Relaxed structures: P-4m2 InGaAs2(100) [zincblende (110)] on P4/nmm Bi2OS2(001)

2 cells of InGaAs2(100) on 3 of Bi2OS2(001), with [010] along [100]; the film is strained by −0.1% and −4.3% in the plane and +1.1% along its normal. The learned potential PET-MAD placed the film on the substrate, for up to three pairs of terminations. DFT then relaxed up to 6 Å on each side of the interface, with the rest of the substrate held and the rest of the film rigid, and the same atoms of each slab alone.

The interface (24 As, 24 Bi, 12 Ga, 12 In, 12 O and 24 S atoms), relaxed in r2SCAN+rVV10:
108
Lattice="3.9508 0 0 0 11.8525 0 0 0 64" pbc="T T F"
S 0.004 1.98 6.597
S 0.004 5.93 6.597
S 0.004 9.881 6.597
Bi 1.967 0.002 6.941
Bi 1.967 3.952 6.941
Bi 1.967 7.903 6.941
S 1.976 0.002 9.426
S 1.976 3.952 9.426
S 1.976 7.903 9.426
Bi 0 1.975 10.761
Bi 0 5.926 10.761
Bi 0 9.877 10.761
O 0 0 12.016
O 1.975 1.975 12.016
O 0 3.951 12.016
O 1.975 5.926 12.016
O 0 7.902 12.016
O 1.975 9.877 12.016
Bi 1.975 0 13.271
Bi 1.975 3.951 13.271
Bi 1.975 7.902 13.271
S 0 1.975 14.622
S 0 5.926 14.622
S 0 9.877 14.622
Bi 0 1.975 17.126
Bi 0 5.926 17.126
Bi 0 9.877 17.126
S 1.975 0 17.487
S 1.975 3.951 17.487
S 1.975 7.902 17.487
S 0 1.975 20.465
S 0 5.926 20.465
S 0 9.877 20.465
Bi 1.975 0 20.826
Bi 1.975 3.951 20.826
Bi 1.975 7.902 20.826
S 1.975 0 23.329
S 1.975 3.951 23.329
S 1.975 7.902 23.329
Bi 0 1.975 24.681
Bi 0 5.926 24.681
Bi 0 9.877 24.681
O 0 0 25.936
O 1.975 1.975 25.936
O 0 3.951 25.936
O 1.975 5.926 25.936
O 0 7.902 25.936
O 1.975 9.877 25.936
Bi 1.975 0 27.191
Bi 1.975 3.951 27.191
Bi 1.975 7.902 27.191
S 0.001 2.076 28.547
S 0.001 9.776 28.474
S 0 5.954 28.649
S 1.979 11.834 30.618
Bi 0.002 1.89 31.03
Bi 0.002 9.955 30.97
Bi 0.002 5.998 31.207
S 1.98 3.849 31.524
S 1.98 8.006 31.794
As 0.005 11.192 33.932
As 0.006 5.496 34.224
In 1.981 3.898 34.288
In 1.98 9.556 34.278
As 1.981 1.966 36.046
Ga 0.005 0.524 36.096
As 1.981 7.949 36.294
Ga 0.005 6.551 36.373
In 1.98 3.489 38.217
In 1.98 9.555 38.325
As 0.004 11.205 38.279
As 0.005 5.158 38.358
Ga 0.005 0.619 40.382
As 1.98 2.03 40.382
Ga 0.005 6.545 40.382
As 1.98 7.956 40.382
In 1.979 3.573 42.469
As 0.004 5.226 42.471
In 1.979 9.5 42.469
As 0.004 11.152 42.471
Ga 0.005 0.619 44.558
As 1.98 2.03 44.557
Ga 0.005 6.545 44.558
As 1.98 7.956 44.557
In 1.979 3.573 46.645
As 0.004 5.226 46.647
In 1.979 9.5 46.645
As 0.004 11.152 46.647
Ga 0.005 0.619 48.734
As 1.98 2.03 48.733
Ga 0.005 6.545 48.734
As 1.98 7.956 48.733
In 1.979 3.573 50.821
As 0.004 5.226 50.822
In 1.979 9.5 50.821
As 0.004 11.152 50.822
Ga 0.008 0.643 52.87
As 1.983 2.064 52.949
Ga 0.008 6.569 52.87
As 1.983 7.99 52.949
As 0.009 5.211 54.923
As 0.009 11.137 54.923
In 1.986 3.54 55.154
In 1.986 9.466 55.154
Ga 0.002 1.019 56.605
Ga 0.002 6.945 56.605
As 1.979 2.145 57.415
As 1.979 8.072 57.415

The strained slab of P-4m2 InGaAs2(100) [zincblende (110)] alone (24 As, 12 Ga and 12 In atoms), relaxed in r2SCAN+rVV10:
48
Lattice="3.9508 0 0 0 11.8525 0 0 0 38.4" pbc="T T F"
As 0.001 5.478 7.447
As 3.95 11.403 7.445
In 1.975 4.006 8.11
In 1.974 9.932 8.11
Ga 0.008 0.61 9.676
Ga 0.008 6.535 9.679
As 1.984 2.03 9.751
As 1.983 7.957 9.751
As 0.003 5.261 11.822
As 0.005 11.188 11.821
In 1.978 3.591 11.854
In 1.979 9.518 11.854
Ga 0.002 0.623 13.922
As 1.978 2.033 13.921
Ga 0.002 6.549 13.922
As 1.978 7.959 13.921
In 1.976 3.577 16.009
As 0.001 5.229 16.011
In 1.976 9.503 16.009
As 0.001 11.156 16.011
Ga 0.002 0.623 18.098
As 1.978 2.033 18.097
Ga 0.002 6.549 18.098
As 1.978 7.959 18.097
In 1.976 3.577 20.185
As 0.001 5.229 20.186
In 1.976 9.503 20.185
As 0.001 11.156 20.186
Ga 0.002 0.623 22.274
As 1.978 2.033 22.273
Ga 0.002 6.549 22.274
As 1.978 7.959 22.273
In 1.976 3.577 24.361
As 0.001 5.229 24.362
In 1.976 9.503 24.361
As 0.001 11.156 24.362
Ga 0.005 0.646 26.41
Ga 0.005 6.573 26.41
As 1.981 2.068 26.489
As 1.981 7.994 26.489
As 0.007 5.214 28.463
As 0.007 11.141 28.463
In 1.983 3.543 28.694
In 1.983 9.47 28.694
Ga 0 1.023 30.145
Ga 0 6.949 30.145
As 1.977 2.149 30.955
As 1.977 8.075 30.955

The interface (24 As, 24 Bi, 12 Ga, 12 In, 12 O and 24 S atoms), relaxed in r2SCAN+rVV10:
108
Lattice="3.9508 0 0 0 11.8525 0 0 0 64" pbc="T T F"
S 0.004 1.98 6.594
S 0.004 5.93 6.594
S 0.004 9.881 6.594
Bi 1.967 0.002 6.937
Bi 1.967 3.952 6.937
Bi 1.967 7.903 6.937
S 1.976 0.002 9.423
S 1.976 3.952 9.423
S 1.976 7.903 9.423
Bi 0 1.975 10.757
Bi 0 5.926 10.757
Bi 0 9.877 10.757
O 0 0 12.012
O 1.975 1.975 12.012
O 0 3.951 12.012
O 1.975 5.926 12.012
O 0 7.902 12.012
O 1.975 9.877 12.012
Bi 1.975 0 13.267
Bi 1.975 3.951 13.267
Bi 1.975 7.902 13.267
S 0 1.975 14.619
S 0 5.926 14.619
S 0 9.877 14.619
Bi 0 1.975 17.122
Bi 0 5.926 17.122
Bi 0 9.877 17.122
S 1.975 0 17.484
S 1.975 3.951 17.484
S 1.975 7.902 17.484
S 0 1.975 20.461
S 0 5.926 20.461
S 0 9.877 20.461
Bi 1.975 0 20.822
Bi 1.975 3.951 20.822
Bi 1.975 7.902 20.822
S 1.975 0 23.326
S 1.975 3.951 23.326
S 1.975 7.902 23.326
Bi 0 1.975 24.677
Bi 0 5.926 24.677
Bi 0 9.877 24.677
O 0 0 25.932
O 1.975 1.975 25.932
O 0 3.951 25.932
O 1.975 5.926 25.932
O 0 7.902 25.932
O 1.975 9.877 25.932
Bi 1.975 0 27.187
Bi 1.975 3.951 27.187
Bi 1.975 7.902 27.187
S 0.002 1.901 28.457
S 0.001 9.87 28.513
S 0.002 6.054 28.673
S 1.981 3.82 30.74
Bi 0.003 1.944 30.936
Bi 0.005 9.894 31.049
Bi 0.004 5.778 31.172
S 1.982 11.746 31.394
S 1.983 7.663 31.913
As 0.011 3.644 33.972
As 0.013 9.765 34.101
Ga 1.989 8.394 34.302
Ga 1.987 2.525 34.779
In 0.014 5.147 36.187
As 1.989 6.813 36.229
In 0.012 11.059 36.31
As 1.987 0.859 36.492
As 0.013 3.667 38.37
Ga 1.989 8.088 38.377
As 0.013 9.509 38.407
Ga 1.989 2.261 38.488
As 1.988 0.883 40.499
In 0.012 5.157 40.498
As 1.988 6.81 40.499
In 0.012 11.084 40.498
Ga 1.989 2.203 42.587
As 0.014 3.614 42.586
Ga 1.989 8.13 42.587
As 0.014 9.54 42.586
As 1.988 0.883 44.675
In 0.012 5.157 44.674
As 1.988 6.81 44.675
In 0.012 11.084 44.674
Ga 1.989 2.203 46.762
As 0.014 3.614 46.762
Ga 1.989 8.13 46.762
As 0.014 9.54 46.762
In 0.012 5.157 48.849
In 0.012 11.084 48.849
As 1.988 0.883 48.851
As 1.988 6.81 48.851
Ga 1.989 2.203 50.938
As 0.014 3.614 50.938
Ga 1.989 8.13 50.938
As 0.014 9.54 50.938
As 1.99 0.909 53.036
In 0.013 5.165 53.005
As 1.99 6.835 53.036
In 0.013 11.091 53.005
As 0.019 3.609 55.111
As 0.019 9.535 55.111
Ga 1.994 2.186 55.184
Ga 1.994 8.112 55.184
In 0.011 5.581 56.753
In 0.011 11.507 56.753
As 1.988 1.129 57.415
As 1.988 7.055 57.415

The strained slab of P-4m2 InGaAs2(100) [zincblende (110)] alone (24 As, 12 Ga and 12 In atoms), relaxed in r2SCAN+rVV10:
48
Lattice="3.9508 0 0 0 11.8525 0 0 0 38.4" pbc="T T F"
As 0.011 3.718 7.444
As 0.011 9.643 7.444
Ga 1.987 2.596 8.267
Ga 1.987 8.522 8.267
In 0.013 5.108 9.704
In 0.013 11.035 9.704
As 1.989 0.847 9.938
As 1.989 6.773 9.938
As 0.012 3.631 11.902
As 0.012 9.557 11.902
Ga 1.988 2.21 11.994
Ga 1.988 8.137 11.994
As 1.986 0.87 14.039
In 0.01 5.144 14.037
As 1.986 6.797 14.039
In 0.01 11.071 14.037
Ga 1.987 2.19 16.126
As 0.012 3.601 16.125
Ga 1.987 8.117 16.126
As 0.012 9.527 16.125
As 1.986 0.87 18.215
In 0.01 5.144 18.213
As 1.986 6.797 18.215
In 0.01 11.071 18.213
Ga 1.987 2.19 20.302
As 0.012 3.601 20.301
Ga 1.987 8.117 20.302
As 0.012 9.527 20.301
As 1.986 0.87 22.39
In 0.01 5.144 22.389
As 1.986 6.797 22.39
In 0.01 11.071 22.389
Ga 1.987 2.19 24.478
As 0.012 3.601 24.477
Ga 1.987 8.117 24.478
As 0.012 9.527 24.477
In 0.011 5.152 26.545
In 0.011 11.078 26.545
As 1.988 0.896 26.576
As 1.988 6.822 26.576
Ga 1.992 2.173 28.723
As 0.017 3.596 28.65
Ga 1.992 8.099 28.723
As 0.017 9.522 28.65
In 0.009 5.568 30.292
In 0.009 11.494 30.292
As 1.986 1.116 30.955
As 1.986 7.042 30.955
